Relaxed structures from a DFT study of CHC adsorbed on Ir(111) precovered with 4.8 CH3C per nm²

They can include metastable forms and reference structures, such as a clean host or a free molecule. Learned potentials proposed many of the starting structures, and made any amorphous part.

A slab (C12H16Ir96), relaxed in rev-vdW-DF2 with the first 64 atoms held:
124
Lattice="10.9144 0 0 -5.4572 9.4522 0 0 0 27.5" pbc="T T F"
Ir 1.364 0.788 6
Ir 4.093 0.788 6
Ir 6.822 0.788 6
Ir 9.55 0.788 6
Ir 0 3.151 6
Ir 2.729 3.151 6
Ir 5.457 3.151 6
Ir 8.186 3.151 6
Ir -1.364 5.514 6
Ir 1.364 5.514 6
Ir 4.093 5.514 6
Ir 6.822 5.514 6
Ir -2.729 7.877 6
Ir 0 7.877 6
Ir 2.729 7.877 6
Ir 5.457 7.877 6
Ir 0 0 8.228
Ir 2.729 0 8.228
Ir 5.457 0 8.228
Ir 8.186 0 8.228
Ir -1.364 2.363 8.228
Ir 1.364 2.363 8.228
Ir 4.093 2.363 8.228
Ir 6.822 2.363 8.228
Ir -2.729 4.726 8.228
Ir 0 4.726 8.228
Ir 2.729 4.726 8.228
Ir 5.457 4.726 8.228
Ir -4.093 7.089 8.228
Ir -1.364 7.089 8.228
Ir 1.364 7.089 8.228
Ir 4.093 7.089 8.228
Ir 0 1.575 10.456
Ir 2.729 1.575 10.456
Ir 5.457 1.575 10.456
Ir 8.186 1.575 10.456
Ir -1.364 3.938 10.456
Ir 1.364 3.938 10.456
Ir 4.093 3.938 10.456
Ir 6.822 3.938 10.456
Ir -2.729 6.301 10.456
Ir 0 6.301 10.456
Ir 2.729 6.301 10.456
Ir 5.457 6.301 10.456
Ir -4.093 8.665 10.456
Ir -1.364 8.665 10.456
Ir 1.364 8.665 10.456
Ir 4.093 8.665 10.456
Ir 1.364 0.788 12.684
Ir 4.093 0.788 12.684
Ir 6.822 0.788 12.684
Ir 9.55 0.788 12.684
Ir 0 3.151 12.684
Ir 2.729 3.151 12.684
Ir 5.457 3.151 12.684
Ir 8.186 3.151 12.684
Ir -1.364 5.514 12.684
Ir 1.364 5.514 12.684
Ir 4.093 5.514 12.684
Ir 6.822 5.514 12.684
Ir -2.729 7.877 12.684
Ir 0 7.877 12.684
Ir 2.729 7.877 12.684
Ir 5.457 7.877 12.684
Ir 2.733 0.004 14.918
Ir 5.459 0.005 14.879
Ir 1.371 2.365 14.877
Ir 4.097 2.356 14.9
Ir 6.833 2.36 14.887
Ir 9.543 2.357 14.902
Ir 0.004 4.721 14.901
Ir 2.741 4.724 14.925
Ir 5.457 4.729 14.905
Ir 8.184 4.718 14.877
Ir -1.359 7.08 14.924
Ir 1.355 7.099 14.87
Ir 4.096 7.083 14.867
Ir 6.821 7.087 14.902
Ir 2.724 9.446 14.914
Ir 5.447 9.447 14.899
Ir -0.033 1.514 17.149
Ir 5.499 1.562 17.148
Ir 6.814 3.909 17.142
Ir 0.083 6.239 17.07
Ir 2.698 6.331 17.147
Ir 5.423 6.291 17.133
Ir 8.207 1.539 17.186
Ir 2.641 1.565 17.161
Ir 1.284 3.91 17.202
Ir 4.195 3.928 17.159
Ir -1.364 3.957 17.162
Ir -4.025 8.635 17.152
Ir 1.314 8.626 17.151
Ir -2.735 6.298 17.264
Ir -1.373 8.641 17.267
Ir 4.098 8.651 17.261
C 5.509 0.03 18.465
C 9.547 0.812 18.505
C 2.999 3.285 18.499
C 8.171 4.639 18.46
C 4.076 6.995 18.462
C -2.767 7.885 18.546
C 1.852 2.667 18.858
H 1.359 2.381 19.783
C 5.618 0.115 19.949
C 8.128 4.525 19.946
C 4.034 6.843 19.944
C 9.65 0.9 19.989
C -2.875 7.963 20.027
H 6.529 0.669 20.228
H 8.057 3.466 20.243
H 4.043 5.773 20.213
H 10.552 0.372 20.344
H 9.715 1.952 20.312
H 7.244 5.048 20.347
H 4.752 0.65 20.373
H -1.879 4.961 20.398
H 3.117 7.299 20.354
H 4.904 7.33 20.416
H -3.785 7.45 20.378
H 0.208 8.559 20.398
H -2.924 9.015 20.356
H 8.775 0.441 20.479
H -2.007 7.488 20.516

A slab (C12H16Ir96), relaxed in rev-vdW-DF2 with the first 64 atoms held:
124
Lattice="10.9144 0 0 -5.4572 9.4522 0 0 0 27.5" pbc="T T F"
Ir 1.364 0.788 6
Ir 4.093 0.788 6
Ir 6.822 0.788 6
Ir 9.55 0.788 6
Ir 0 3.151 6
Ir 2.729 3.151 6
Ir 5.457 3.151 6
Ir 8.186 3.151 6
Ir -1.364 5.514 6
Ir 1.364 5.514 6
Ir 4.093 5.514 6
Ir 6.822 5.514 6
Ir -2.729 7.877 6
Ir 0 7.877 6
Ir 2.729 7.877 6
Ir 5.457 7.877 6
Ir 0 0 8.228
Ir 2.729 0 8.228
Ir 5.457 0 8.228
Ir 8.186 0 8.228
Ir -1.364 2.363 8.228
Ir 1.364 2.363 8.228
Ir 4.093 2.363 8.228
Ir 6.822 2.363 8.228
Ir -2.729 4.726 8.228
Ir 0 4.726 8.228
Ir 2.729 4.726 8.228
Ir 5.457 4.726 8.228
Ir -4.093 7.089 8.228
Ir -1.364 7.089 8.228
Ir 1.364 7.089 8.228
Ir 4.093 7.089 8.228
Ir 0 1.575 10.456
Ir 2.729 1.575 10.456
Ir 5.457 1.575 10.456
Ir 8.186 1.575 10.456
Ir -1.364 3.938 10.456
Ir 1.364 3.938 10.456
Ir 4.093 3.938 10.456
Ir 6.822 3.938 10.456
Ir -2.729 6.301 10.456
Ir 0 6.301 10.456
Ir 2.729 6.301 10.456
Ir 5.457 6.301 10.456
Ir -4.093 8.665 10.456
Ir -1.364 8.665 10.456
Ir 1.364 8.665 10.456
Ir 4.093 8.665 10.456
Ir 1.364 0.788 12.684
Ir 4.093 0.788 12.684
Ir 6.822 0.788 12.684
Ir 9.55 0.788 12.684
Ir 0 3.151 12.684
Ir 2.729 3.151 12.684
Ir 5.457 3.151 12.684
Ir 8.186 3.151 12.684
Ir -1.364 5.514 12.684
Ir 1.364 5.514 12.684
Ir 4.093 5.514 12.684
Ir 6.822 5.514 12.684
Ir -2.729 7.877 12.684
Ir 0 7.877 12.684
Ir 2.729 7.877 12.684
Ir 5.457 7.877 12.684
Ir 0.002 0.005 14.921
Ir 8.181 0.006 14.883
Ir 1.365 2.356 14.883
Ir 4.086 2.358 14.903
Ir 6.812 2.359 14.89
Ir 9.534 2.353 14.918
Ir -2.693 4.721 14.868
Ir 0.018 4.727 14.912
Ir 2.747 4.712 14.914
Ir 5.456 4.713 14.878
Ir -4.086 7.1 14.905
Ir -1.36 7.101 14.877
Ir 1.384 7.077 14.912
Ir 4.099 7.103 14.904
Ir -2.731 9.443 14.882
Ir 0.02 9.435 14.897
Ir -1.374 3.943 17.049
Ir 5.354 1.509 17.085
Ir 6.877 4.138 17.062
Ir -1.358 8.676 17.136
Ir 1.409 8.681 17.128
Ir 2.702 1.541 17.151
Ir 0.001 1.626 17.155
Ir 2.74 6.21 17.167
Ir -2.659 6.317 17.173
Ir 5.43 6.33 17.168
Ir -4.118 8.652 17.187
Ir 8.167 1.654 17.334
Ir 1.386 3.946 17.271
Ir 4.231 3.936 17.274
Ir 0.048 6.314 17.275
Ir 4.1 8.69 17.276
C 6.655 2.635 18.341
C 1.369 2.296 18.473
C -1.374 7.163 18.478
C 5.492 7.846 18.506
C 2.665 9.435 18.512
C 1.431 5.532 18.552
C 5.301 2.779 18.749
H 4.859 2.584 19.732
C 1.383 2.159 19.957
C 1.534 5.57 20.035
C -1.449 7.264 19.962
C 5.546 7.71 19.989
C 2.552 9.441 19.998
H 1.415 1.093 20.236
H 7.047 0.432 20.304
H 6.438 7.137 20.289
H -2.333 7.853 20.257
H 8.82 0.586 20.448
H 0.481 2.612 20.401
H 2.27 2.652 20.39
H 2.471 5.093 20.367
H -1.524 6.264 20.422
H 1.527 6.61 20.399
H 4.659 7.169 20.358
H -0.555 7.772 20.361
H 2.612 8.418 20.401
H 0.686 5.043 20.505
H 5.578 8.698 20.48

A slab (C12H16Ir96), relaxed in rev-vdW-DF2 with the first 64 atoms held:
124
Lattice="10.9144 0 0 -5.4572 9.4522 0 0 0 27.5" pbc="T T F"
Ir 1.364 0.788 6
Ir 4.093 0.788 6
Ir 6.822 0.788 6
Ir 9.55 0.788 6
Ir 0 3.151 6
Ir 2.729 3.151 6
Ir 5.457 3.151 6
Ir 8.186 3.151 6
Ir -1.364 5.514 6
Ir 1.364 5.514 6
Ir 4.093 5.514 6
Ir 6.822 5.514 6
Ir -2.729 7.877 6
Ir 0 7.877 6
Ir 2.729 7.877 6
Ir 5.457 7.877 6
Ir 0 0 8.228
Ir 2.729 0 8.228
Ir 5.457 0 8.228
Ir 8.186 0 8.228
Ir -1.364 2.363 8.228
Ir 1.364 2.363 8.228
Ir 4.093 2.363 8.228
Ir 6.822 2.363 8.228
Ir -2.729 4.726 8.228
Ir 0 4.726 8.228
Ir 2.729 4.726 8.228
Ir 5.457 4.726 8.228
Ir -4.093 7.089 8.228
Ir -1.364 7.089 8.228
Ir 1.364 7.089 8.228
Ir 4.093 7.089 8.228
Ir 0 1.575 10.456
Ir 2.729 1.575 10.456
Ir 5.457 1.575 10.456
Ir 8.186 1.575 10.456
Ir -1.364 3.938 10.456
Ir 1.364 3.938 10.456
Ir 4.093 3.938 10.456
Ir 6.822 3.938 10.456
Ir -2.729 6.301 10.456
Ir 0 6.301 10.456
Ir 2.729 6.301 10.456
Ir 5.457 6.301 10.456
Ir -4.093 8.665 10.456
Ir -1.364 8.665 10.456
Ir 1.364 8.665 10.456
Ir 4.093 8.665 10.456
Ir 1.364 0.788 12.684
Ir 4.093 0.788 12.684
Ir 6.822 0.788 12.684
Ir 9.55 0.788 12.684
Ir 0 3.151 12.684
Ir 2.729 3.151 12.684
Ir 5.457 3.151 12.684
Ir 8.186 3.151 12.684
Ir -1.364 5.514 12.684
Ir 1.364 5.514 12.684
Ir 4.093 5.514 12.684
Ir 6.822 5.514 12.684
Ir -2.729 7.877 12.684
Ir 0 7.877 12.684
Ir 2.729 7.877 12.684
Ir 5.457 7.877 12.684
Ir 5.468 0.001 14.903
Ir 8.185 0.002 14.885
Ir -1.365 2.368 14.936
Ir 1.366 2.376 14.869
Ir 4.106 2.363 14.871
Ir 6.828 2.371 14.911
Ir 0.008 4.729 14.873
Ir 2.736 4.732 14.911
Ir 5.461 4.726 14.92
Ir 8.183 4.728 14.897
Ir -4.088 7.087 14.873
Ir -1.371 7.08 14.882
Ir 1.37 7.087 14.905
Ir 4.105 7.091 14.919
Ir -2.709 9.448 14.909
Ir 5.445 9.44 14.889
Ir 0.122 1.542 17.058
Ir 5.429 1.569 17.14
Ir 6.905 3.895 17.143
Ir -2.731 6.337 17.144
Ir 0 6.314 17.142
Ir -1.328 8.631 17.06
Ir 2.717 1.584 17.158
Ir 1.333 3.928 17.154
Ir 2.789 6.273 17.154
Ir 5.474 6.286 17.249
Ir 1.297 8.611 17.156
Ir -4.078 8.7 17.155
Ir 4.12 8.724 17.151
Ir 4.112 3.948 17.256
Ir -1.355 3.962 17.276
Ir 8.248 1.595 17.351
C 4.094 2.288 18.461
C 0.077 4.792 18.47
C 4.075 5.543 18.535
C -4.02 7.156 18.453
C 8.16 3.242 18.559
C 2.402 9.196 18.579
C 9.053 0.313 18.896
H 9.573 0.591 19.809
C 4.074 2.149 19.945
C -3.908 7.26 19.937
C 8.057 3.265 20.044
C 0.164 4.896 19.954
C 3.996 5.605 20.019
H 4.137 1.084 20.226
H 1.02 5.527 20.241
H -2.97 7.769 20.211
H 3.141 2.564 20.362
H 4.925 2.681 20.401
H 7.185 2.678 20.378
H 0.291 3.899 20.411
H 7.941 4.299 20.406
H 3.126 5.04 20.387
H -0.748 5.36 20.363
H 7.001 6.261 20.405
H 3.898 6.651 20.358
H 6.163 7.837 20.352
H 8.959 2.841 20.518
H 4.9 5.174 20.481

A slab (C12H16Ir96), relaxed in rev-vdW-DF2 with the first 64 atoms held:
124
Lattice="10.9144 0 0 -5.4572 9.4522 0 0 0 27.5" pbc="T T F"
Ir 1.364 0.788 6
Ir 4.093 0.788 6
Ir 6.822 0.788 6
Ir 9.55 0.788 6
Ir 0 3.151 6
Ir 2.729 3.151 6
Ir 5.457 3.151 6
Ir 8.186 3.151 6
Ir -1.364 5.514 6
Ir 1.364 5.514 6
Ir 4.093 5.514 6
Ir 6.822 5.514 6
Ir -2.729 7.877 6
Ir 0 7.877 6
Ir 2.729 7.877 6
Ir 5.457 7.877 6
Ir 0 0 8.228
Ir 2.729 0 8.228
Ir 5.457 0 8.228
Ir 8.186 0 8.228
Ir -1.364 2.363 8.228
Ir 1.364 2.363 8.228
Ir 4.093 2.363 8.228
Ir 6.822 2.363 8.228
Ir -2.729 4.726 8.228
Ir 0 4.726 8.228
Ir 2.729 4.726 8.228
Ir 5.457 4.726 8.228
Ir -4.093 7.089 8.228
Ir -1.364 7.089 8.228
Ir 1.364 7.089 8.228
Ir 4.093 7.089 8.228
Ir 0 1.575 10.456
Ir 2.729 1.575 10.456
Ir 5.457 1.575 10.456
Ir 8.186 1.575 10.456
Ir -1.364 3.938 10.456
Ir 1.364 3.938 10.456
Ir 4.093 3.938 10.456
Ir 6.822 3.938 10.456
Ir -2.729 6.301 10.456
Ir 0 6.301 10.456
Ir 2.729 6.301 10.456
Ir 5.457 6.301 10.456
Ir -4.093 8.665 10.456
Ir -1.364 8.665 10.456
Ir 1.364 8.665 10.456
Ir 4.093 8.665 10.456
Ir 1.364 0.788 12.684
Ir 4.093 0.788 12.684
Ir 6.822 0.788 12.684
Ir 9.55 0.788 12.684
Ir 0 3.151 12.684
Ir 2.729 3.151 12.684
Ir 5.457 3.151 12.684
Ir 8.186 3.151 12.684
Ir -1.364 5.514 12.684
Ir 1.364 5.514 12.684
Ir 4.093 5.514 12.684
Ir 6.822 5.514 12.684
Ir -2.729 7.877 12.684
Ir 0 7.877 12.684
Ir 2.729 7.877 12.684
Ir 5.457 7.877 12.684
Ir 2.742 0 14.907
Ir 5.453 0.002 14.868
Ir 8.191 0.004 14.918
Ir -1.359 2.36 14.88
Ir 1.364 2.36 14.897
Ir 4.09 2.354 14.922
Ir 6.834 2.367 14.872
Ir -2.728 4.731 14.917
Ir 0.01 4.719 14.917
Ir 2.734 4.718 14.878
Ir 5.462 4.722 14.901
Ir -4.096 7.099 14.879
Ir -1.357 7.084 14.905
Ir 1.371 7.1 14.898
Ir 4.098 7.101 14.902
Ir 5.458 9.445 14.883
Ir -0.009 1.549 17.149
Ir 6.755 3.902 17.063
Ir -0.037 6.258 17.146
Ir -4.091 8.688 17.145
Ir -1.331 8.7 17.132
Ir 2.69 1.495 17.156
Ir 5.515 1.594 17.152
Ir 8.2 1.643 17.152
Ir 1.421 4.018 17.171
Ir 4.13 4.023 17.192
Ir 5.493 6.291 17.166
Ir 2.717 6.36 17.155
Ir 4.075 8.663 17.18
Ir -1.353 3.962 17.263
Ir -2.707 6.31 17.266
Ir 1.375 8.669 17.263
C 5.412 0.064 18.463
C 9.575 2.306 18.465
C 2.744 2.852 18.498
C -1.314 5.55 18.546
C 6.777 7.145 18.462
C 2.774 7.871 18.505
C 2.768 4.155 18.857
H 2.769 4.721 19.784
C 5.304 0.175 19.944
C 9.604 2.171 19.949
C 6.701 7.241 19.947
C -1.194 5.601 20.028
C 2.803 7.744 19.989
H 4.374 0.704 20.213
H 9.626 1.105 20.228
H 5.819 7.829 20.246
H 3.686 7.17 20.314
H -3.32 7.749 20.348
H 6.158 0.74 20.355
H -0.409 2.65 20.367
H 8.712 2.636 20.404
H -0.26 5.115 20.356
H 6.629 6.238 20.402
H -1.183 6.645 20.379
H 1.898 7.225 20.351
H -0.169 8.63 20.416
H -2.04 5.086 20.515
H 2.839 8.735 20.472

A slab (C12H16Ir96), relaxed in rev-vdW-DF2 with the first 64 atoms held:
124
Lattice="10.9144 0 0 -5.4572 9.4522 0 0 0 27.5" pbc="T T F"
Ir 1.364 0.788 6
Ir 4.093 0.788 6
Ir 6.822 0.788 6
Ir 9.55 0.788 6
Ir 0 3.151 6
Ir 2.729 3.151 6
Ir 5.457 3.151 6
Ir 8.186 3.151 6
Ir -1.364 5.514 6
Ir 1.364 5.514 6
Ir 4.093 5.514 6
Ir 6.822 5.514 6
Ir -2.729 7.877 6
Ir 0 7.877 6
Ir 2.729 7.877 6
Ir 5.457 7.877 6
Ir 0 0 8.228
Ir 2.729 0 8.228
Ir 5.457 0 8.228
Ir 8.186 0 8.228
Ir -1.364 2.363 8.228
Ir 1.364 2.363 8.228
Ir 4.093 2.363 8.228
Ir 6.822 2.363 8.228
Ir -2.729 4.726 8.228
Ir 0 4.726 8.228
Ir 2.729 4.726 8.228
Ir 5.457 4.726 8.228
Ir -4.093 7.089 8.228
Ir -1.364 7.089 8.228
Ir 1.364 7.089 8.228
Ir 4.093 7.089 8.228
Ir 0 1.575 10.456
Ir 2.729 1.575 10.456
Ir 5.457 1.575 10.456
Ir 8.186 1.575 10.456
Ir -1.364 3.938 10.456
Ir 1.364 3.938 10.456
Ir 4.093 3.938 10.456
Ir 6.822 3.938 10.456
Ir -2.729 6.301 10.456
Ir 0 6.301 10.456
Ir 2.729 6.301 10.456
Ir 5.457 6.301 10.456
Ir -4.093 8.665 10.456
Ir -1.364 8.665 10.456
Ir 1.364 8.665 10.456
Ir 4.093 8.665 10.456
Ir 1.364 0.788 12.684
Ir 4.093 0.788 12.684
Ir 6.822 0.788 12.684
Ir 9.55 0.788 12.684
Ir 0 3.151 12.684
Ir 2.729 3.151 12.684
Ir 5.457 3.151 12.684
Ir 8.186 3.151 12.684
Ir -1.364 5.514 12.684
Ir 1.364 5.514 12.684
Ir 4.093 5.514 12.684
Ir 6.822 5.514 12.684
Ir -2.729 7.877 12.684
Ir 0 7.877 12.684
Ir 2.729 7.877 12.684
Ir 5.457 7.877 12.684
Ir 0 0 14.878
Ir 5.468 0 14.898
Ir 8.192 0.004 14.893
Ir -1.353 2.364 14.925
Ir 1.369 2.369 14.905
Ir 4.091 2.36 14.874
Ir 6.831 2.367 14.884
Ir -2.729 4.726 14.872
Ir -0.001 4.725 14.917
Ir 2.737 4.733 14.899
Ir 5.47 4.723 14.885
Ir -4.084 7.094 14.925
Ir -1.359 7.084 14.916
Ir 1.368 7.087 14.88
Ir 4.105 7.086 14.895
Ir -2.715 9.445 14.906
Ir 2.793 1.597 17.148
Ir 8.142 1.557 17.064
Ir 1.35 3.904 17.146
Ir 6.868 3.954 17.128
Ir 0.01 6.292 17.141
Ir 5.433 6.254 17.064
Ir 4.158 8.691 17.126
Ir 5.524 1.559 17.153
Ir 4.123 3.984 17.159
Ir 2.796 6.288 17.175
Ir -1.385 8.642 17.15
Ir 1.395 8.71 17.18
Ir 0.03 1.584 17.28
Ir -1.344 3.92 17.278
Ir -2.728 6.311 17.274
Ir -4.06 8.667 17.282
C 4.158 2.385 18.401
C 0.078 3.192 18.546
C 8.132 4.683 18.516
C 1.155 6.957 18.512
C -2.645 7.91 18.547
C 5.424 9.421 18.522
C 2.301 7.612 18.834
H 2.791 7.896 19.762
C 4.219 2.409 19.893
C 0.211 3.291 20.023
C 7.969 4.589 19.992
C -2.497 7.972 20.026
C 5.268 9.332 19.999
H 5.128 2.935 20.228
H 9.793 0.377 20.317
H 4.247 1.383 20.296
H 3.344 2.935 20.309
H 7.922 3.531 20.302
H 0.288 4.349 20.327
H 7.03 5.078 20.302
H -1.542 7.511 20.33
H 5.231 8.277 20.319
H 1.121 2.77 20.363
H -2.497 9.019 20.369
H 0.652 0.365 20.521
H -0.655 2.842 20.537
H -2.109 5.072 20.523
H -3.32 7.444 20.536
